Relaxed surfaces of TbCuAs2 (P4/nmm)

Miller indices refer to the conventional cell with roughly a = 3.9 Å, c = 9.9 Å. A slab's termination, or an adsorbate's site, needn't be the most stable one. Unless it was free, the lattice is the bulk crystal's, which may come from another functional.

A (102) slab (12 As, 6 Cu and 6 Tb atoms), relaxed in RPBE:
24
Lattice="3.9517 0 0 0 12.7658 0 0 0 23.1383" pbc="T T F"
As 0.988 1.871 7.669
Cu 0.988 8.396 7.997
Tb 0.988 11.74 8.082
As 0.988 6.009 8.153
As 2.964 9.721 8.445
As 2.964 1.056 9.126
Tb 2.964 4.033 9.199
Cu 2.964 7.143 9.226
Cu 0.988 6.037 10.734
Tb 0.988 9.251 10.852
As 0.988 12.352 10.935
As 0.988 3.552 11.334
As 2.964 7.3 11.804
As 2.964 11.267 12.203
Tb 2.964 1.601 12.286
Cu 2.964 4.815 12.404
Cu 0.988 3.709 13.913
Tb 0.988 6.819 13.94
As 0.988 9.796 14.012
As 0.988 1.132 14.693
As 2.964 4.843 14.985
Cu 2.964 2.456 15.141
Tb 2.964 11.878 15.056
As 2.964 8.982 15.47

A (102) slab with H added as an adsorbate (24 As, 12 Cu, 1 H and 12 Tb atoms), relaxed in RPBE with the first 26 atoms held:
49
Lattice="7.9034 0 0 0 12.7658 0 0 0 23.1383" pbc="T T F"
As 0.988 1.871 6.419
As 4.94 1.871 6.419
Cu 0.988 8.396 6.747
Cu 4.94 8.396 6.747
Tb 0.988 11.74 6.832
Tb 4.94 11.74 6.832
As 0.988 6.009 6.903
As 4.94 6.009 6.903
As 2.964 9.721 7.195
As 6.916 9.721 7.195
As 2.964 1.056 7.876
As 6.916 1.056 7.876
Tb 2.964 4.033 7.949
Tb 6.916 4.033 7.949
Cu 2.964 7.143 7.976
Cu 6.916 7.143 7.976
Cu 0.988 6.037 9.484
Cu 4.94 6.037 9.484
Tb 0.988 9.251 9.602
Tb 4.94 9.251 9.602
As 0.988 12.352 9.685
As 4.94 12.352 9.685
As 0.988 3.552 10.084
As 4.94 3.552 10.084
As 2.964 7.3 10.554
As 6.916 7.3 10.554
As 2.957 11.3 10.994
As 6.923 11.3 10.994
Tb 2.974 1.604 11.052
Tb 6.905 1.604 11.052
Cu 2.97 4.81 11.15
Cu 6.909 4.81 11.15
Cu 0.988 3.713 12.665
Cu 4.94 3.696 12.683
Tb 0.988 6.792 12.671
Tb 4.94 6.827 12.683
As 0.988 9.762 12.71
As 4.94 9.814 12.785
As 0.988 1.219 13.265
As 4.94 1.079 13.483
As 2.969 4.837 13.73
As 6.911 4.837 13.73
Cu 2.995 2.448 13.905
Cu 6.884 2.448 13.905
Tb 2.788 11.89 13.982
Tb 7.091 11.89 13.982
As 2.958 8.943 14.181
As 6.921 8.943 14.181
H 0.988 11.682 15.222

A (102) slab with H added as an adsorbate (24 As, 12 Cu, 1 H and 12 Tb atoms), relaxed in RPBE with the first 26 atoms held:
49
Lattice="7.9034 0 0 0 12.7658 0 0 0 23.1383" pbc="T T F"
As 0.988 1.871 6.419
As 4.94 1.871 6.419
Cu 0.988 8.396 6.747
Cu 4.94 8.396 6.747
Tb 0.988 11.74 6.832
Tb 4.94 11.74 6.832
As 0.988 6.009 6.903
As 4.94 6.009 6.903
As 2.964 9.721 7.195
As 6.916 9.721 7.195
As 2.964 1.056 7.876
As 6.916 1.056 7.876
Tb 2.964 4.033 7.949
Tb 6.916 4.033 7.949
Cu 2.964 7.143 7.976
Cu 6.916 7.143 7.976
Cu 0.988 6.037 9.484
Cu 4.94 6.037 9.484
Tb 0.988 9.251 9.602
Tb 4.94 9.251 9.602
As 0.988 12.352 9.685
As 4.94 12.352 9.685
As 0.988 3.552 10.084
As 4.94 3.552 10.084
As 2.964 7.3 10.554
As 6.916 7.3 10.554
As 2.934 11.286 10.932
Tb 2.957 1.591 11.035
Tb 6.917 1.581 11.03
As 6.817 11.193 11.021
Cu 2.965 4.81 11.15
Cu 6.905 4.809 11.149
As 4.999 9.895 12.648
Cu 0.983 3.686 12.666
Cu 4.936 3.698 12.66
Tb 0.982 6.787 12.69
Tb 4.936 6.828 12.696
As 0.927 9.743 12.83
As 0.994 1.096 13.446
As 4.923 1.108 13.453
As 2.967 4.813 13.73
As 6.907 4.819 13.731
Tb 2.965 11.804 13.809
Tb 6.897 11.891 13.828
Cu 2.958 2.429 13.894
Cu 6.91 2.428 13.879
As 6.772 8.987 14.184
As 2.597 8.826 14.541
H 1.456 8.504 15.561

A (102) slab with CH3 added as an adsorbate (24 As, 1 C, 12 Cu, 3 H and 12 Tb atoms), relaxed in RPBE with the first 26 atoms held:
52
Lattice="7.9034 0 0 0 12.7658 0 0 0 23.1383" pbc="T T F"
As 0.988 1.871 6.419
As 4.94 1.871 6.419
Cu 0.988 8.396 6.747
Cu 4.94 8.396 6.747
Tb 0.988 11.74 6.832
Tb 4.94 11.74 6.832
As 0.988 6.009 6.903
As 4.94 6.009 6.903
As 2.964 9.721 7.195
As 6.916 9.721 7.195
As 2.964 1.056 7.876
As 6.916 1.056 7.876
Tb 2.964 4.033 7.949
Tb 6.916 4.033 7.949
Cu 2.964 7.143 7.976
Cu 6.916 7.143 7.976
Cu 0.988 6.037 9.484
Cu 4.94 6.037 9.484
Tb 0.988 9.251 9.602
Tb 4.94 9.251 9.602
As 0.988 12.352 9.685
As 4.94 12.352 9.685
As 0.988 3.552 10.084
As 4.94 3.552 10.084
As 2.964 7.3 10.554
As 6.916 7.3 10.554
As 2.955 11.297 10.999
As 6.924 11.297 10.999
Tb 2.975 1.599 11.052
Tb 6.904 1.599 11.053
Cu 2.97 4.809 11.148
Cu 6.911 4.808 11.148
Cu 0.989 3.725 12.67
Cu 4.94 3.697 12.681
Tb 0.988 6.796 12.669
Tb 4.94 6.832 12.68
As 0.987 9.77 12.726
As 4.938 9.826 12.782
As 0.989 1.222 13.254
As 4.941 1.067 13.497
As 2.971 4.836 13.732
As 6.909 4.836 13.732
Cu 2.995 2.448 13.901
Cu 6.887 2.448 13.9
Tb 2.768 11.893 14.015
Tb 7.115 11.892 14.019
As 2.967 8.933 14.178
As 6.909 8.932 14.177
C 0.98 11.787 15.943
H 0.937 10.8 16.43
H 1.853 12.308 16.404
H 0.153 12.39 16.386

A (102) slab with CH3 added as an adsorbate (24 As, 1 C, 12 Cu, 3 H and 12 Tb atoms), relaxed in RPBE with the first 26 atoms held:
52
Lattice="7.9034 0 0 0 12.7658 0 0 0 23.1383" pbc="T T F"
As 0.988 1.871 6.419
As 4.94 1.871 6.419
Cu 0.988 8.396 6.747
Cu 4.94 8.396 6.747
Tb 0.988 11.74 6.832
Tb 4.94 11.74 6.832
As 0.988 6.009 6.903
As 4.94 6.009 6.903
As 2.964 9.721 7.195
As 6.916 9.721 7.195
As 2.964 1.056 7.876
As 6.916 1.056 7.876
Tb 2.964 4.033 7.949
Tb 6.916 4.033 7.949
Cu 2.964 7.143 7.976
Cu 6.916 7.143 7.976
Cu 0.988 6.037 9.484
Cu 4.94 6.037 9.484
Tb 0.988 9.251 9.602
Tb 4.94 9.251 9.602
As 0.988 12.352 9.685
As 4.94 12.352 9.685
As 0.988 3.552 10.084
As 4.94 3.552 10.084
As 2.964 7.3 10.554
As 6.916 7.3 10.554
As 2.962 11.316 10.998
As 6.915 11.285 10.967
Tb 2.964 1.582 11.079
Tb 6.915 1.607 11.054
Cu 2.964 4.808 11.148
Cu 6.915 4.811 11.147
Cu 0.984 3.717 12.678
Cu 4.944 3.716 12.678
Tb 0.993 6.821 12.68
Tb 4.935 6.822 12.68
As 1.002 9.808 12.79
As 4.93 9.809 12.79
As 0.981 1.147 13.389
As 4.947 1.143 13.406
As 2.964 4.847 13.73
As 6.916 4.841 13.731
Cu 2.964 2.467 13.887
Cu 6.916 2.454 13.916
Tb 6.921 11.919 13.852
As 2.966 8.91 14.196
As 6.916 8.982 14.225
Tb 2.956 11.899 14.204
C 2.827 12.045 16.59
H 2.831 0.324 16.95
H 1.925 11.566 17.018
H 3.685 11.537 17.072
